Relaxed structures: P-3m1 HfSe2(0001) on C2/m AlNbO4(20-1)

7 cells of HfSe2(0001) on 3 of AlNbO4(20-1), with [11-20] along [010]; the film is strained by +0.0% and −2.7% in the plane and +1.4% along its normal. The learned potential PET-MAD placed the film on the substrate, for up to three pairs of terminations. DFT then relaxed up to 6 Å on each side of the interface, with the rest of the substrate held and the rest of the film rigid, and the same atoms of each slab alone.

The interface (24 Al, 28 Hf, 24 Nb, 96 O and 56 Se atoms), relaxed in r2SCAN+rVV10:
228
Lattice="3.7549 0 0 -1.8774 22.1509 0 0 0 60.48" pbc="T T F"
O 0.001 5.112 7.372
O 1.878 12.496 7.372
O 0.001 19.879 7.372
Nb 1.879 5.038 8.092
Nb 0.001 12.422 8.092
Nb 1.879 19.805 8.092
O 1.877 3.496 8.988
O 0 10.88 8.988
O 1.877 18.263 8.988
O 1.874 6.371 9.253
O -0.003 13.755 9.253
O 1.874 21.138 9.253
O 0 1.669 9.921
O 1.877 9.052 9.921
O 0 16.436 9.921
Al 1.877 2.072 10.141
Al 0 9.456 10.141
Al 1.877 16.839 10.141
Al 0.001 0.053 10.821
Al 1.879 7.437 10.821
Al 0.001 14.821 10.821
O 1.878 0.377 11.02
O 0 7.761 11.02
O 1.878 15.144 11.02
O 1.877 2.94 11.729
O 0 10.323 11.729
O 1.877 17.707 11.729
O 1.877 5.833 11.774
O -0.001 13.217 11.774
O 1.877 20.6 11.774
O 0 0.974 12.612
O 1.877 8.357 12.612
O 0 15.741 12.612
Nb 1.878 4.42 12.87
Nb 0 11.804 12.87
Nb 1.878 19.187 12.87
Nb 1.877 1.071 13.161
Nb 0 8.455 13.161
Nb 1.877 15.838 13.161
O 0 4.503 13.431
O 1.877 11.887 13.431
O 0 19.27 13.431
O 1.877 2.557 14.287
O 0 7.04 14.258
O 0 9.941 14.287
O 1.877 14.423 14.258
O 1.877 17.324 14.287
O 0 21.807 14.258
O 1.877 5.062 14.96
O 0 12.446 14.96
O 1.877 19.829 14.96
Al 0 5.431 15.137
Al 1.877 12.815 15.137
Al 0 20.198 15.137
Al 1.877 3.363 15.944
Al 0 10.747 15.944
Al 1.877 18.131 15.944
O 0 3.732 16.121
O 1.877 11.116 16.121
O 0 18.499 16.121
O 1.877 1.754 16.823
O 0 6.237 16.794
O 0 9.138 16.823
O 1.877 13.621 16.794
O 1.877 16.522 16.823
O 0 21.004 16.794
O 1.877 4.29 17.651
O 0 11.674 17.651
O 1.877 19.058 17.651
Nb 1.877 0.342 17.927
Nb 0 7.725 17.927
Nb 1.877 15.109 17.927
Nb 0 4.408 18.204
Nb 1.877 11.792 18.204
Nb 0 19.175 18.204
O 0 0.459 18.479
O 1.877 7.843 18.479
O 0 15.226 18.479
O 0 2.995 19.308
O 0 5.896 19.337
O 1.877 10.379 19.308
O 1.877 13.28 19.337
O 0 17.762 19.308
O 0 20.663 19.337
O 1.877 1.018 20.01
O 0 8.401 20.01
O 1.877 15.785 20.01
Al 0 1.386 20.186
Al 1.877 8.77 20.186
Al 0 16.154 20.186
Al 0 6.702 20.994
Al 1.877 14.086 20.994
Al 0 21.47 20.994
O 1.877 7.071 21.17
O 0 14.455 21.17
O 1.877 21.839 21.17
O 0 2.193 21.843
O 1.877 9.576 21.843
O 0 16.96 21.843
O 0 5.094 21.872
O 1.877 12.477 21.872
O 0 19.861 21.872
O 1.879 0.245 22.697
O -0.002 7.63 22.696
O 1.877 15.014 22.695
Nb -0.018 3.682 22.976
Nb 1.886 11.064 22.973
Nb 0.009 18.45 22.975
Nb 0.001 0.346 23.249
Nb 1.876 7.726 23.248
Nb 0 15.113 23.246
O 1.858 3.785 23.518
O 0.008 11.166 23.515
O 1.887 18.557 23.518
O 1.867 6.302 24.328
O -0.005 13.687 24.324
O 1.892 21.078 24.336
O -0.017 1.822 24.401
O 1.881 9.201 24.402
O 0.012 16.592 24.397
O -0.027 4.383 25.09
O 1.887 11.763 25.083
O 0.015 19.156 25.089
Al 1.849 4.709 25.299
Al 0.013 12.087 25.285
Al 1.891 19.484 25.299
Al -0.031 2.688 25.992
Al 1.878 10.069 25.99
Al 0.028 17.463 25.983
O 1.847 3.098 26.209
O -0.002 10.48 26.206
O 1.907 17.87 26.205
O 1.807 5.781 26.847
O 0.131 13.158 26.829
O 1.813 20.544 26.858
O -0.067 1.27 27.148
O 0.106 16.038 27.124
O 1.835 8.657 27.154
Nb 1.799 7.099 28.027
Nb 0.164 14.483 27.996
Nb 1.788 21.868 28.032
O -0.092 6.993 28.686
O 2.07 14.404 28.655
O -0.107 21.808 28.695
Se 1.206 1.716 31.158
Se 3.075 4.895 31.179
Se 1.216 8.074 31.235
Se -0.71 17.495 31.241
Se 1.226 20.673 31.188
Se -0.71 11.243 31.281
Se 1.114 14.344 31.368
Hf 3.092 0.682 32.745
Hf 1.196 3.837 32.741
Hf 3.08 6.998 32.797
Hf 1.178 10.177 32.839
Hf -0.663 19.653 32.776
Hf -0.75 13.328 32.937
Hf 1.158 16.502 32.863
Se 3.075 2.796 34.326
Se -0.665 21.799 34.325
Se 1.203 5.942 34.356
Se -0.691 9.103 34.397
Se 1.203 18.659 34.386
Se 1.139 12.256 34.486
Se -0.73 15.487 34.462
Se 1.184 1.759 37.496
Se 3.062 4.923 37.496
Se 1.184 8.088 37.496
Se -0.693 11.252 37.496
Se 1.184 14.416 37.496
Se -0.693 17.581 37.496
Se 1.184 20.745 37.496
Hf 3.063 0.72 39.075
Hf 1.186 3.885 39.075
Hf 3.063 7.049 39.075
Hf 1.186 10.214 39.075
Hf -0.692 13.378 39.075
Hf 1.186 16.543 39.075
Hf -0.692 19.707 39.075
Se 3.062 2.843 40.653
Se 1.185 6.008 40.653
Se -0.693 9.172 40.653
Se 1.185 12.336 40.653
Se -0.693 15.501 40.653
Se 1.185 18.665 40.653
Se -0.693 21.83 40.653
Se 1.184 1.759 43.772
Se 3.062 4.923 43.772
Se 1.184 8.088 43.772
Se -0.693 11.252 43.772
Se 1.184 14.416 43.772
Se -0.693 17.581 43.772
Se 1.184 20.745 43.772
Hf 3.063 0.72 45.351
Hf 1.186 3.885 45.351
Hf 3.063 7.049 45.351
Hf 1.186 10.214 45.351
Hf -0.692 13.378 45.351
Hf 1.186 16.543 45.351
Hf -0.692 19.707 45.351
Se 3.062 2.843 46.929
Se 1.185 6.008 46.929
Se -0.693 9.172 46.929
Se 1.185 12.336 46.929
Se -0.693 15.501 46.929
Se 1.185 18.665 46.929
Se -0.693 21.83 46.929
Se 1.188 1.816 50.016
Se 3.065 4.98 50.016
Se 1.188 8.145 50.016
Se -0.69 11.309 50.016
Se 1.188 14.474 50.016
Se -0.69 17.638 50.016
Se 1.188 20.802 50.016
Hf 3.065 0.773 51.591
Hf 1.188 3.938 51.591
Hf 3.065 7.102 51.591
Hf 1.188 10.267 51.591
Hf -0.69 13.431 51.591
Hf 1.188 16.596 51.591
Hf -0.69 19.76 51.591
Se 3.068 2.907 53.165
Se 1.191 6.071 53.165
Se -0.687 9.236 53.165
Se 1.191 12.4 53.165
Se -0.687 15.564 53.165
Se 1.191 18.729 53.165
Se -0.687 21.893 53.165

The strained slab of P-3m1 HfSe2(0001) alone (28 Hf and 56 Se atoms), relaxed in r2SCAN+rVV10:
84
Lattice="3.7549 0 0 -1.8774 22.1509 0 0 0 35.84" pbc="T T F"
Se 1.192 1.787 6.971
Se 3.068 4.953 6.972
Se 1.189 8.117 6.97
Se -0.687 11.28 6.971
Se 1.191 14.445 6.973
Se -0.686 17.614 6.973
Se 1.192 20.773 6.973
Hf 3.07 0.746 8.546
Hf 1.191 3.911 8.548
Hf 3.068 7.074 8.546
Hf 1.187 10.239 8.549
Hf -0.686 13.403 8.547
Hf 1.19 16.569 8.548
Hf -0.682 19.734 8.551
Se 3.069 2.877 10.12
Se 1.191 6.041 10.12
Se -0.687 9.206 10.12
Se 1.191 12.369 10.12
Se -0.685 15.534 10.12
Se 1.192 18.7 10.122
Se -0.685 21.866 10.12
Se 1.193 1.803 13.2
Se 3.07 4.967 13.2
Se 1.193 8.132 13.2
Se -0.685 11.296 13.2
Se 1.193 14.46 13.2
Se -0.685 17.625 13.2
Se 1.193 20.789 13.2
Hf 3.072 0.764 14.78
Hf 1.194 3.929 14.78
Hf 3.072 7.093 14.78
Hf 1.194 10.258 14.78
Hf -0.683 13.422 14.78
Hf 1.194 16.587 14.78
Hf -0.683 19.751 14.78
Se 3.071 2.887 16.357
Se 1.193 6.052 16.357
Se -0.684 9.216 16.357
Se 1.193 12.38 16.357
Se -0.684 15.545 16.357
Se 1.193 18.709 16.357
Se -0.684 21.874 16.357
Se 1.193 1.803 19.476
Se 3.07 4.967 19.476
Se 1.193 8.132 19.476
Se -0.685 11.296 19.476
Se 1.193 14.46 19.476
Se -0.685 17.625 19.476
Se 1.193 20.789 19.476
Hf 3.072 0.764 21.055
Hf 1.194 3.929 21.055
Hf 3.072 7.093 21.055
Hf 1.194 10.258 21.055
Hf -0.683 13.422 21.055
Hf 1.194 16.587 21.055
Hf -0.683 19.751 21.055
Se 3.071 2.887 22.633
Se 1.193 6.052 22.633
Se -0.684 9.216 22.633
Se 1.193 12.38 22.633
Se -0.684 15.545 22.633
Se 1.193 18.709 22.633
Se -0.684 21.874 22.633
Se 1.196 1.86 25.721
Se 3.074 5.024 25.721
Se 1.196 8.189 25.721
Se -0.681 11.353 25.721
Se 1.196 14.518 25.721
Se -0.681 17.682 25.721
Se 1.196 20.846 25.721
Hf 3.074 0.818 27.295
Hf 1.196 3.982 27.295
Hf 3.074 7.146 27.295
Hf 1.196 10.311 27.295
Hf -0.681 13.475 27.295
Hf 1.196 16.64 27.295
Hf -0.681 19.804 27.295
Se 3.077 2.951 28.87
Se 1.2 6.115 28.87
Se -0.678 9.28 28.87
Se 1.2 12.444 28.87
Se -0.678 15.608 28.87
Se 1.2 18.773 28.87
Se -0.678 21.937 28.87
